Relaxed crystal structures

AgMnF3 (Pm-3m), relaxed in HSE06:
{"group": "Pm-3m", "cell": {"a": 4.157}, "sites": [["Ag", "1a", 0, 0, 0], ["Mn", "1b", 0.5, 0.5, 0.5], ["F", "3c", 0, 0.5, 0.5]]}

MgMnF3 (Pm-3m), relaxed in r2SCAN+U:
{"group": "Pm-3m", "cell": {"a": 4}, "sites": [["Mn", "1a", 0, 0, 0], ["Mg", "1b", 0.5, 0.5, 0.5], ["F", "3c", 0, 0.5, 0.5]]}

CaMnF3 (Pm-3m), relaxed in r2SCAN+U:
{"group": "Pm-3m", "cell": {"a": 4.412}, "sites": [["Mn", "1a", 0, 0, 0], ["Ca", "1b", 0.5, 0.5, 0.5], ["F", "3c", 0, 0.5, 0.5]]}

BeMnF3 (Pm-3m), relaxed in r2SCAN+U:
{"group": "Pm-3m", "cell": {"a": 3.721}, "sites": [["Mn", "1a", 0, 0, 0], ["Be", "1b", 0.5, 0.5, 0.5], ["F", "3c", 0, 0.5, 0.5]]}
